Relaxed structures from a DFT study of a Si dangling bond (backed by three Si, a centre of the Pb family) near the interface of SiO2 on Si(001) (model 2)

They can include metastable forms and reference structures, such as a clean host or a free molecule. Learned potentials proposed many of the starting structures, and made any amorphous part.

A reaction's end (H6O84Si167), relaxed in r2SCAN:
257
Lattice="12.1738 0 0 0 12.1738 0 0.0833 -0.0539 29.9199" pbc="T T T"
H 12.123 8.181 0.055
Si 9.067 6.951 0.206
Si 7.026 10.749 0.537
Si 4.107 5.249 0.666
O 7.851 7.935 0.659
Si 0.934 0.409 0.815
O 8.603 5.577 0.926
H 3.525 1.232 1.116
Si 10.06 3.01 1.089
O 3.861 6.8 1.056
Si 11.163 7.757 1.089
O 2.043 11.423 1.141
Si 4.911 1.761 1.218
Si 0.023 4.098 1.217
Si 10.908 11.644 1.256
Si 7.314 8.843 1.937
O 2.984 9.1 1.884
Si 6.145 0.054 2.211
Si 8.733 4.592 2.23
Si 1.132 2.335 2.296
Si 4.735 3.759 2.369
Si 3.538 7.65 2.413
Si 9.919 1.151 2.48
Si 12.053 6.068 2.462
Si 10.992 9.656 2.463
Si 2.511 10.565 2.453
Si 6.737 4.273 3.533
Si 5.586 8 3.505
Si 7.928 0.661 3.634
Si 9.03 9.188 3.619
Si 4.351 11.497 3.614
Si 2.955 3.005 3.679
Si 1.794 6.676 3.703
Si 10.272 5.458 3.819
Si 0.634 10.223 3.827
Si 11.645 1.812 3.873
Si 6.128 6.126 4.896
Si 3.676 1.163 4.975
Si 7.306 2.477 4.989
Si 9.636 7.349 5.043
Si 4.937 9.713 5.015
Si 8.49 10.993 5.016
Si 2.389 4.838 5.051
Si 0.047 12.106 5.128
Si 10.97 3.655 5.157
Si 1.22 8.43 5.168
Si 4.289 5.478 6.308
Si 1.893 0.562 6.418
Si 5.485 1.829 6.35
Si 9.11 3.033 6.425
Si 7.854 6.702 6.404
Si 11.499 7.886 6.432
Si 3.101 9.092 6.403
Si 6.702 10.358 6.404
Si 10.333 11.539 6.403
Si 0.615 4.269 6.486
Si 6.094 0.01 7.739
Si 4.88 3.658 7.717
Si 3.678 7.27 7.746
Si 9.737 1.192 7.762
Si 1.248 2.397 7.772
Si 8.498 4.872 7.765
Si 12.14 6.088 7.818
Si 7.278 8.529 7.769
Si 10.935 9.727 7.781
Si 2.482 10.918 7.775
Si 7.919 0.582 9.113
Si 11.583 1.776 9.119
Si 3.066 3.036 9.117
Si 6.686 4.248 9.126
Si 1.831 6.712 9.122
Si 5.463 7.915 9.133
Si 9.107 9.118 9.126
Si 0.619 10.33 9.115
Si 4.291 11.57 9.122
Si 10.317 5.459 9.156
Si 3.667 1.202 10.494
Si 7.287 2.388 10.468
Si 10.942 3.597 10.466
Si 2.44 4.872 10.459
Si 6.098 6.097 10.478
Si 9.725 7.315 10.492
Si 1.224 8.533 10.508
Si 4.869 9.755 10.493
Si 8.525 10.943 10.493
Si 12.194 12.131 10.512
Si 9.116 2.958 11.816
Si 0.6 4.247 11.791
Si 4.272 5.48 11.819
Si 6.695 10.365 11.846
Si 1.858 0.563 11.877
Si 5.484 1.789 11.87
Si 7.909 6.727 11.854
Si 11.543 7.936 11.856
Si 3.042 9.183 11.868
Si 10.362 11.501 11.873
Si 1.247 2.438 13.142
Si 8.499 4.822 13.096
Si 12.121 6.067 13.133
Si 3.686 7.333 13.143
Si 9.71 1.132 13.213
Si 4.902 3.655 13.178
Si 7.35 8.597 13.223
Si 10.978 9.718 13.326
Si 6.033 12.124 13.267
Si 2.429 10.942 13.352
Si 1.8 6.734 14.382
Si 11.597 1.791 14.454
Si 3.08 3.034 14.502
Si 6.739 4.263 14.531
Si 10.27 5.423 14.469
Si 5.516 7.955 14.514
Si 7.869 0.514 14.602
Si 9.134 9.161 14.709
Si 0.597 10.343 14.769
Si 4.266 11.497 14.753
Si 2.54 4.976 15.694
Si 10.969 3.596 15.781
Si 6.35 6.198 15.819
Si 7.397 2.44 15.855
Si 9.4 7.108 15.876
Si 12.146 0.139 16.021
Si 3.665 1.278 15.964
Si 1.157 8.344 15.976
Si 4.858 9.565 16.119
Si 8.486 10.98 16.162
O 7.866 6.649 16.44
Si 0.607 4.479 16.954
Si 4.219 6.026 17.034
Si 11.485 7.284 17.134
Si 5.563 1.982 17.2
Si 9.349 2.6 17.19
Si 10.098 0.271 17.256
Si 1.792 0.903 17.346
Si 3.208 8.218 17.294
Si 6.746 9.95 17.547
O 12.122 5.849 17.606
O 5.308 3.323 18.087
H 2.159 11.946 18.236
O 6.028 0.841 18.252
Si 1.452 2.99 18.512
O 11.335 8.084 18.535
O 9.133 3.372 18.649
Si 4.26 4.393 18.704
O 2.999 8.528 18.899
O 2.881 3.598 19.041
Si 6.02 11.601 19.022
O 9.89 10.159 19.187
O 8.832 7.835 19.427
Si 7.278 8.381 19.353
Si 10.48 11.65 19.415
O 6.251 7.111 19.495
Si 10.238 8.639 19.559
O 4.525 11.371 19.619
O 0.463 2.905 19.795
O 12.052 11.668 19.867
O 4.868 4.928 20.105
Si 8.897 3.208 20.248
O 7.058 11.692 20.269
O 7.883 1.98 20.503
Si 2.938 8.329 20.507
H 7.057 9.194 20.572
O 9.64 0.07 20.671
Si 5.375 6.358 20.655
O 2.322 0.027 20.801
O 1.44 7.911 20.948
Si 8.109 0.47 21.034
O 10.304 2.882 20.97
O 8.24 4.503 20.974
O 4.069 7.265 20.998
O 10.967 8.655 20.991
Si 3.652 11.274 20.972
Si 11.888 2.736 21.208
O 3.245 9.738 21.221
Si 0.748 12.09 21.182
Si 12.194 7.899 21.729
O 0.155 1.292 21.784
O 11.719 6.358 21.798
O 6.308 5.998 21.939
O 4.554 11.734 22.223
O 0.132 3.836 22.298
Si 7.34 4.791 22.307
O 0.662 10.954 22.301
H 7.92 0.357 22.483
O 6.589 3.417 22.752
Si 12.016 5.275 22.947
O 0.113 8.611 23.193
O 8.252 5.228 23.579
Si 12.223 10.19 23.568
O 1.159 5.782 23.712
Si 4.594 0.015 23.767
O 4.961 1.581 23.758
O 10.714 10.739 23.788
O 10.822 5.294 24.017
Si 6.116 2.642 24.097
O 3.137 11.914 24.418
Si 9.428 4.787 24.61
O 5.707 11.4 24.618
O 9.547 3.172 24.72
O 7.332 1.844 24.828
O 8.205 10.643 24.763
O 6.322 8.881 24.949
O 0.964 10.48 24.88
O 3.244 5.215 25.012
O 5.615 6.353 24.958
Si 9.727 11.093 25.021
O 5.5 3.744 25.094
O 9.67 0.535 25.227
Si 1.659 5.401 25.185
Si 6.726 10.395 25.342
Si 8.837 1.912 25.437
Si 4.749 5.099 25.503
Si 2.388 10.973 25.49
O 0.98 3.975 25.604
Si 6.052 7.604 25.882
O 3.32 9.707 25.875
O 9.204 5.455 26.072
O 1.286 6.619 26.192
O 10.302 10.176 26.221
O 2.92 2.452 26.555
O 7.387 7.251 26.723
O 0.457 1.554 26.812
Si 1.384 2.908 26.763
O 4.861 7.909 26.932
O 2.153 11.749 26.887
O 8.773 2.231 27.018
O 6.671 10.543 26.974
O 4.73 5.164 27.12
H 3.631 2.652 27.173
Si 8.282 6.025 27.273
Si 3.734 8.999 27.282
O 12.019 8.501 27.49
Si 1.094 7.431 27.583
Si 11.127 9.872 27.567
Si 0.903 0.229 27.669
O 7.307 4.816 27.76
O 12.003 11.209 27.846
O 2.427 8.299 27.925
O 5.433 2.92 28.079
O 1.145 3.692 28.141
Si 5.773 4.512 28.154
O 5.505 0.297 28.262
O 4.417 10.058 28.314
Si 5.833 10.87 28.352
O 9.282 0.151 28.491
Si 8.877 1.72 28.532
O 9.158 6.59 28.519
O 0.922 6.279 28.728
O 10.004 9.784 28.759
Si 5.864 1.676 29.04
O 1.271 0.742 29.165
O 7.458 1.821 29.294
Si 1.312 4.787 29.295
O 9.879 2.646 29.397
O 5.494 5.127 29.614
Si 9.392 11.092 29.58
O 2.883 4.72 29.749

A reaction's end (H6O84Si167), relaxed in r2SCAN:
257
Lattice="12.1738 0 0 0 12.1738 0 0.0833 -0.0539 29.9199" pbc="T T T"
H 12.111 8.183 0.056
Si 9.063 6.954 0.221
Si 7.024 10.751 0.538
Si 4.089 5.244 0.676
O 7.844 7.941 0.661
Si 0.93 0.41 0.815
O 8.591 5.584 0.942
H 3.524 1.227 1.117
Si 10.052 3.01 1.088
O 3.841 6.796 1.058
Si 11.159 7.757 1.097
O 2.039 11.423 1.14
Si 4.908 1.759 1.222
Si 0.015 4.097 1.222
Si 10.905 11.644 1.254
Si 7.308 8.846 1.94
O 2.976 9.099 1.884
Si 6.142 0.052 2.213
Si 8.726 4.588 2.236
Si 1.127 2.334 2.296
Si 4.728 3.755 2.374
Si 3.529 7.65 2.415
Si 9.914 1.15 2.477
Si 12.048 6.067 2.466
Si 10.987 9.658 2.465
Si 2.506 10.565 2.452
Si 6.731 4.268 3.535
Si 5.58 7.997 3.502
Si 7.925 0.658 3.634
Si 9.025 9.187 3.619
Si 4.348 11.493 3.613
Si 2.949 3 3.681
Si 1.788 6.674 3.706
Si 10.267 5.454 3.822
Si 0.631 10.222 3.827
Si 11.64 1.809 3.872
Si 6.123 6.123 4.893
Si 3.671 1.158 4.975
Si 7.302 2.472 4.989
Si 2.385 4.834 5.05
Si 9.632 7.346 5.042
Si 4.933 9.709 5.013
Si 8.486 10.99 5.016
Si 0.043 12.103 5.128
Si 10.967 3.65 5.156
Si 1.215 8.428 5.168
Si 5.481 1.823 6.348
Si 4.286 5.474 6.304
Si 1.889 0.556 6.416
Si 9.107 3.027 6.422
Si 7.851 6.698 6.4
Si 11.495 7.882 6.43
Si 3.099 9.088 6.401
Si 6.699 10.354 6.402
Si 10.33 11.534 6.402
Si 0.613 4.264 6.484
Si 6.09 0.005 7.735
Si 4.877 3.654 7.711
Si 3.677 7.264 7.742
Si 9.734 1.187 7.759
Si 1.247 2.392 7.768
Si 8.495 4.867 7.759
Si 12.138 6.082 7.813
Si 7.276 8.524 7.764
Si 10.932 9.721 7.779
Si 2.479 10.913 7.772
Si 7.916 0.577 9.106
Si 11.582 1.77 9.114
Si 3.065 3.03 9.111
Si 6.684 4.242 9.119
Si 10.315 5.451 9.147
Si 1.831 6.705 9.116
Si 5.464 7.907 9.129
Si 9.104 9.11 9.122
Si 0.618 10.323 9.111
Si 4.289 11.563 9.118
Si 3.666 1.196 10.488
Si 7.285 2.384 10.459
Si 10.941 3.591 10.458
Si 2.441 4.866 10.452
Si 6.098 6.089 10.473
Si 9.722 7.303 10.484
Si 1.224 8.524 10.501
Si 4.869 9.746 10.486
Si 8.522 10.938 10.484
Si 12.194 12.125 10.505
Si 9.114 2.95 11.806
Si 0.601 4.239 11.781
Si 4.274 5.469 11.813
Si 11.543 7.921 11.844
Si 6.693 10.359 11.837
Si 1.859 0.556 11.869
Si 5.484 1.783 11.861
Si 7.911 6.715 11.851
Si 3.043 9.173 11.86
Si 10.36 11.494 11.86
Si 1.247 2.433 13.131
Si 8.501 4.809 13.093
Si 12.124 6.056 13.127
Si 3.688 7.322 13.136
Si 9.711 1.126 13.198
Si 4.9 3.643 13.174
Si 7.35 8.59 13.21
Si 10.975 9.705 13.302
Si 2.434 10.932 13.339
Si 6.035 12.119 13.257
Si 11.602 1.77 14.437
Si 1.802 6.724 14.378
Si 3.081 3.007 14.499
Si 6.74 4.248 14.528
Si 10.275 5.41 14.466
Si 5.518 7.951 14.504
Si 7.874 0.506 14.588
Si 9.136 9.154 14.69
Si 0.592 10.334 14.737
Si 4.267 11.499 14.743
Si 2.562 4.962 15.681
Si 10.957 3.563 15.772
Si 6.359 6.193 15.802
Si 7.383 2.418 15.855
Si 9.404 7.105 15.86
Si 12.191 0.134 16
Si 3.604 1.252 15.982
Si 1.164 8.349 15.957
Si 4.863 9.567 16.107
Si 8.501 10.975 16.145
O 7.871 6.644 16.427
Si 0.607 4.478 16.898
Si 4.23 6.039 17.017
Si 11.492 7.29 17.106
Si 10.13 0.251 17.23
Si 5.53 1.951 17.185
Si 9.341 2.569 17.188
Si 3.211 8.229 17.282
Si 1.964 0.238 17.375
Si 6.76 9.951 17.526
O 12.125 5.843 17.556
O 5.295 3.311 18.058
O 5.995 0.836 18.264
H 1.557 1.638 18.276
O 11.354 8.073 18.518
Si 1.426 3.203 18.644
O 9.135 3.342 18.651
Si 4.308 4.42 18.687
O 3.001 8.511 18.891
Si 6.025 11.585 19.012
O 2.912 3.655 19.071
O 9.903 10.149 19.183
Si 7.303 8.393 19.332
O 8.85 7.822 19.394
Si 10.487 11.644 19.395
O 6.262 7.137 19.488
Si 10.253 8.626 19.54
O 4.548 11.312 19.627
O 0.46 3.198 19.92
O 12.056 11.667 19.856
O 4.934 4.934 20.084
Si 8.882 3.198 20.249
O 7.071 11.682 20.253
O 7.867 1.974 20.516
Si 2.937 8.312 20.498
O 9.647 0.077 20.645
Si 5.401 6.374 20.648
H 7.109 9.207 20.553
O 2.34 0.019 20.775
O 1.442 7.871 20.934
Si 8.115 0.459 21.024
O 10.284 2.867 20.983
O 8.234 4.503 20.965
O 4.076 7.253 20.987
O 10.975 8.63 20.976
Si 3.655 11.248 20.965
O 3.22 9.72 21.224
Si 0.765 12.102 21.153
Si 11.858 2.794 21.277
O 0.203 1.335 21.712
Si 12.202 7.884 21.723
O 11.717 6.346 21.826
O 6.328 6.023 21.937
O 4.547 11.712 22.223
Si 7.345 4.802 22.302
O 0.659 11 22.303
H 7.937 0.329 22.473
O 12.195 3.816 22.46
O 6.577 3.437 22.748
Si 11.988 5.305 23.02
O 0.133 8.63 23.168
O 8.264 5.229 23.572
Si 12.228 10.206 23.555
O 4.981 1.572 23.742
O 1.162 5.801 23.735
Si 4.6 0.008 23.763
O 10.712 10.738 23.779
Si 6.122 2.645 24.088
O 10.809 5.393 24.103
O 3.144 11.925 24.422
Si 9.419 4.811 24.635
O 5.709 11.391 24.617
O 9.572 3.196 24.726
O 7.354 1.861 24.807
O 8.209 10.654 24.768
O 0.964 10.494 24.871
O 3.256 5.219 25.009
O 5.636 6.344 24.971
O 6.336 8.875 24.962
Si 9.733 11.102 25.016
O 5.499 3.733 25.099
O 9.685 0.548 25.21
Si 1.674 5.408 25.202
Si 6.731 10.394 25.347
Si 8.855 1.927 25.427
Si 4.759 5.093 25.508
Si 2.386 10.984 25.489
O 0.991 3.983 25.61
Si 6.048 7.603 25.897
O 3.31 9.713 25.878
O 9.159 5.455 26.095
O 1.307 6.623 26.212
O 10.311 10.189 26.217
O 2.917 2.462 26.575
O 0.452 1.559 26.814
Si 1.379 2.914 26.773
O 7.362 7.258 26.771
O 4.837 7.906 26.923
O 2.149 11.758 26.885
O 8.778 2.233 27.01
O 6.675 10.546 26.978
O 4.728 5.161 27.125
H 3.625 2.65 27.2
Si 8.259 6.027 27.306
Si 3.724 9.006 27.284
O 12.015 8.504 27.491
Si 1.094 7.438 27.597
Si 11.126 9.877 27.566
Si 0.9 0.234 27.671
O 7.296 4.811 27.795
O 2.419 8.316 27.942
O 12.004 11.212 27.852
O 5.415 2.918 28.09
O 1.123 3.699 28.147
Si 5.759 4.508 28.169
O 5.501 0.297 28.263
O 4.419 10.058 28.314
Si 5.834 10.871 28.355
O 9.279 0.154 28.489
Si 8.875 1.724 28.526
O 9.157 6.588 28.536
O 0.919 6.286 28.742
O 9.998 9.788 28.753
Si 5.86 1.674 29.044
O 1.27 0.748 29.166
O 7.455 1.827 29.285
Si 1.3 4.79 29.303
O 9.875 2.65 29.395
O 5.477 5.127 29.626
Si 9.388 11.095 29.577
O 2.871 4.711 29.752

A reaction's end (H6O84Si167), relaxed in HSE06:
257
Lattice="12.1738 0 0 0 12.1738 0 0.0833 -0.0539 29.9199" pbc="T T T"
H 12.098 8.159 0.07
Si 9.046 6.941 0.229
Si 7.029 10.743 0.552
Si 4.105 5.251 0.684
O 7.834 7.923 0.691
Si 0.932 0.404 0.837
O 8.597 5.568 0.954
Si 10.052 3.007 1.111
O 3.888 6.799 1.088
Si 11.143 7.747 1.111
H 3.525 1.225 1.167
Si 4.912 1.753 1.244
Si 0.011 4.097 1.237
O 2.044 11.427 1.17
Si 10.911 11.637 1.284
O 2.985 9.098 1.906
Si 7.31 8.843 1.959
Si 6.152 0.047 2.227
Si 1.128 2.336 2.306
Si 8.733 4.588 2.256
Si 4.74 3.757 2.381
Si 3.542 7.652 2.433
Si 9.922 1.147 2.499
Si 12.044 6.066 2.482
Si 10.991 9.648 2.484
Si 2.513 10.561 2.472
Si 5.587 8.006 3.525
Si 7.93 0.658 3.649
Si 6.736 4.27 3.55
Si 9.028 9.188 3.634
Si 4.356 11.494 3.626
Si 2.956 3.003 3.684
Si 1.791 6.675 3.713
Si 10.27 5.457 3.84
Si 0.635 10.217 3.84
Si 11.648 1.813 3.885
Si 6.129 6.126 4.905
Si 3.678 1.163 4.979
Si 7.307 2.475 5
Si 4.938 9.716 5.03
Si 8.491 10.993 5.028
Si 2.39 4.835 5.054
Si 9.635 7.351 5.055
Si 0.047 12.104 5.134
Si 10.972 3.653 5.168
Si 1.221 8.426 5.178
Si 4.289 5.477 6.31
Si 1.895 0.561 6.418
Si 5.485 1.828 6.354
Si 9.111 3.031 6.431
Si 7.854 6.702 6.412
Si 11.498 7.885 6.438
Si 3.102 9.092 6.409
Si 6.705 10.36 6.413
Si 10.336 11.537 6.408
Si 0.618 4.269 6.49
Si 6.095 0.012 7.741
Si 4.881 3.658 7.716
Si 3.679 7.268 7.746
Si 9.739 1.19 7.763
Si 1.252 2.396 7.77
Si 8.5 4.871 7.766
Si 12.142 6.087 7.819
Si 7.278 8.529 7.771
Si 10.937 9.726 7.783
Si 2.482 10.919 7.774
Si 7.921 0.582 9.108
Si 11.586 1.775 9.114
Si 3.068 3.036 9.113
Si 6.687 4.247 9.123
Si 1.833 6.713 9.118
Si 5.463 7.915 9.13
Si 9.108 9.117 9.123
Si 0.621 10.33 9.111
Si 4.291 11.57 9.118
Si 10.318 5.458 9.153
Si 2.443 4.872 10.45
Si 3.668 1.202 10.487
Si 7.289 2.386 10.459
Si 10.945 3.595 10.456
Si 6.1 6.097 10.47
Si 9.726 7.315 10.486
Si 1.226 8.534 10.501
Si 4.869 9.755 10.484
Si 8.527 10.944 10.485
Si 12.196 12.131 10.504
Si 9.119 2.955 11.802
Si 0.602 4.248 11.776
Si 4.274 5.481 11.806
Si 7.911 6.728 11.844
Si 11.545 7.937 11.845
Si 6.695 10.368 11.831
Si 1.86 0.563 11.865
Si 5.486 1.788 11.858
Si 3.044 9.186 11.857
Si 10.365 11.5 11.861
Si 1.248 2.439 13.123
Si 8.502 4.818 13.075
Si 12.123 6.067 13.115
Si 3.689 7.335 13.126
Si 9.711 1.131 13.197
Si 4.906 3.656 13.16
Si 7.352 8.601 13.204
Si 10.982 9.721 13.312
Si 2.431 10.943 13.337
Si 6.034 12.123 13.253
Si 11.598 1.791 14.431
Si 10.273 5.418 14.444
Si 1.801 6.738 14.358
Si 3.083 3.036 14.475
Si 6.745 4.26 14.509
Si 5.519 7.96 14.493
Si 7.873 0.511 14.582
Si 9.134 9.165 14.685
Si 4.266 11.497 14.736
Si 0.602 10.345 14.753
Si 2.546 4.981 15.661
Si 7.4 2.434 15.833
Si 10.971 3.592 15.758
Si 6.36 6.201 15.785
Si 9.402 7.108 15.839
Si 3.663 1.284 15.937
Si 12.154 0.146 15.996
Si 1.159 8.344 15.953
Si 4.86 9.565 16.1
Si 8.488 10.981 16.14
O 7.872 6.651 16.403
Si 0.613 4.482 16.918
Si 4.229 6.033 16.989
Si 11.483 7.281 17.098
Si 10.105 0.272 17.222
Si 5.56 1.986 17.172
Si 9.35 2.595 17.164
Si 1.793 0.924 17.323
Si 3.211 8.213 17.265
Si 6.745 9.964 17.528
O 12.117 5.847 17.556
O 5.316 3.341 18.036
O 6.001 0.85 18.235
H 2.162 11.976 18.219
Si 1.466 3.015 18.487
O 11.327 8.061 18.505
O 9.124 3.357 18.625
Si 4.276 4.409 18.662
O 2.995 8.492 18.874
O 2.9 3.617 18.995
Si 6.016 11.614 19.005
O 9.94 10.161 19.144
Si 7.283 8.407 19.341
O 8.834 7.864 19.415
Si 10.501 11.657 19.381
O 6.26 7.138 19.491
Si 10.252 8.64 19.533
O 4.535 11.372 19.621
O 0.499 2.956 19.784
O 12.067 11.703 19.843
O 4.885 4.943 20.059
Si 8.911 3.205 20.227
O 7.066 11.705 20.238
O 7.905 1.979 20.504
Si 2.941 8.311 20.483
O 9.648 0.061 20.63
Si 5.388 6.362 20.634
H 7.063 9.227 20.553
O 2.332 0.018 20.796
O 10.33 2.887 20.921
O 1.447 7.893 20.937
Si 8.125 0.463 21.011
O 8.258 4.493 20.967
O 4.077 7.258 20.982
O 10.985 8.651 20.96
Si 3.654 11.261 20.965
Si 11.91 2.766 21.183
O 3.24 9.725 21.184
Si 0.755 12.113 21.164
Si 12.204 7.905 21.718
O 0.187 1.327 21.753
O 11.715 6.374 21.82
O 6.319 5.986 21.913
O 4.542 11.696 22.232
O 0.117 3.857 22.292
Si 7.35 4.783 22.292
O 0.632 10.992 22.291
H 7.945 0.327 22.457
O 6.592 3.416 22.74
Si 12.004 5.285 22.96
O 0.124 8.639 23.167
O 8.252 5.216 23.571
Si 12.223 10.211 23.558
O 4.985 1.56 23.73
O 1.143 5.777 23.736
Si 4.606 -0.001 23.766
O 10.712 10.739 23.806
O 10.809 5.296 24.027
Si 6.113 2.643 24.081
O 3.16 11.921 24.44
Si 9.416 4.792 24.621
O 5.722 11.387 24.613
O 7.329 1.87 24.834
O 9.544 3.182 24.753
O 8.209 10.627 24.79
O 0.977 10.498 24.857
O 3.225 5.229 25.033
O 5.603 6.35 24.962
O 6.324 8.872 24.969
Si 9.726 11.095 25.035
O 5.463 3.74 25.058
O 9.652 0.537 25.224
Si 1.642 5.404 25.209
Si 6.726 10.385 25.357
Si 8.829 1.916 25.451
Si 4.736 5.094 25.497
Si 2.386 10.986 25.496
O 0.972 3.981 25.638
Si 6.035 7.595 25.893
O 3.302 9.717 25.899
O 9.178 5.469 26.075
O 1.264 6.622 26.21
O 10.31 10.193 26.24
O 2.903 2.45 26.572
O 7.355 7.237 26.75
Si 1.374 2.913 26.793
O 0.442 1.565 26.853
O 4.835 7.901 26.927
O 2.131 11.763 26.884
O 8.767 2.21 27.035
O 6.656 10.546 26.985
O 4.736 5.143 27.113
H 3.618 2.637 27.186
Si 8.261 6.019 27.29
Si 3.721 8.996 27.294
O 12.013 8.509 27.511
Si 1.081 7.434 27.599
Si 11.124 9.88 27.587
Si 0.896 0.233 27.69
O 7.297 4.801 27.772
O 2.416 8.296 27.936
O 12.003 11.211 27.871
O 5.417 2.906 28.1
O 1.155 3.698 28.171
Si 5.763 4.496 28.159
O 5.484 0.282 28.291
O 4.419 10.037 28.331
Si 5.826 10.861 28.368
O 9.286 0.156 28.531
O 9.129 6.58 28.542
Si 8.866 1.717 28.553
O 0.909 6.283 28.744
O 10.003 9.792 28.775
Si 5.848 1.663 29.058
O 1.271 0.73 29.187
O 7.441 1.805 29.301
Si 1.3 4.798 29.32
O 9.851 2.653 29.424
O 5.473 5.118 29.611
Si 9.394 11.092 29.607
O 2.86 4.743 29.797
